Relaxed point defects in Hf4ZrN5 (I4/m)

Each is one defect in a periodic cell, named by the atoms that it adds and removes. Nearby atoms may have rearranged, and its site needn't be the most stable one. Unless it was free, the lattice is the bulk crystal's, which may come from another functional.

Pr in place of one Zr atom (Hf32N40PrZr7), relaxed in r2SCAN:
80
Lattice="-7.1798 7.1798 0 7.1798 0 9.0657 14.3596 14.3596 18.1314" pbc="T T T"
N -1.4 4.326 2.265
Hf -5.015 7.921 2.278
Hf 1.44 2.855 4.536
N 0.732 4.986 4.533
N -2.192 6.453 4.533
Hf -2.85 8.618 4.531
N 0.003 7.182 6.652
N 4.316 1.397 6.795
Zr 3.593 3.592 6.8
Hf 0.743 5.02 6.79
N 2.87 5.786 6.795
Hf 2.165 7.921 6.789
Hf -0.737 9.343 6.79
N -1.4 11.505 6.803
N 6.406 2.318 9.067
N 3.593 3.592 9.067
Hf 5.737 4.36 9.067
Hf 2.874 5.745 9.067
N 4.984 6.476 9.067
Pr 0.003 7.181 9.067
N 2.32 7.959 9.067
Hf 4.361 8.627 9.067
Hf 1.439 10.052 9.067
N 0.708 12.162 9.067
N 8.578 2.869 11.339
Hf 7.908 5.022 11.336
Hf 5.024 6.456 11.336
N 7.183 7.182 11.305
N 4.327 8.585 11.33
Hf 6.458 9.341 11.336
Zr 3.593 10.771 11.334
N 5.788 11.494 11.339
N 2.859 12.958 11.33
Hf 2.162 15.087 11.336
Zr 7.183 7.182 13.549
Hf 10.036 5.745 13.597
N 9.379 7.91 13.598
N 6.454 9.377 13.599
Hf 8.619 10.035 13.597
N 3.593 10.771 13.6
Hf 5.746 11.508 13.602
N 7.911 12.166 13.601
N 4.987 13.633 13.601
Hf 4.33 15.798 13.603
Zr 7.183 14.361 13.65
Hf 12.203 6.456 15.863
N 11.507 8.585 15.869
N 8.578 10.049 15.861
Zr 10.773 10.771 15.865
Hf 7.908 12.202 15.863
N 10.039 12.958 15.869
N 7.183 14.361 15.894
Hf 9.342 15.087 15.864
Hf 6.458 16.521 15.863
N 5.788 18.674 15.861
N 13.657 9.381 18.133
N 10.773 10.771 18.133
Hf 12.926 11.491 18.133
Hf 10.004 12.916 18.133
N 12.046 13.584 18.132
Zr 7.183 14.361 18.132
N 9.382 15.067 18.133
Hf 11.492 15.798 18.133
Hf 8.629 17.183 18.133
N 7.96 19.225 18.132
N 15.766 10.037 20.396
Hf 15.102 12.199 20.41
Hf 12.201 13.622 20.41
N 11.496 15.757 20.405
Hf 13.623 16.523 20.41
Zr 10.773 17.951 20.399
N 10.05 20.146 20.405
N 14.363 14.361 20.548
Hf 17.216 12.925 22.668
N 16.558 15.09 22.667
N 13.634 16.557 22.666
N 10.773 17.951 22.665
Hf 12.926 18.688 22.663
Hf 19.381 13.622 24.921
N 15.766 17.217 24.934
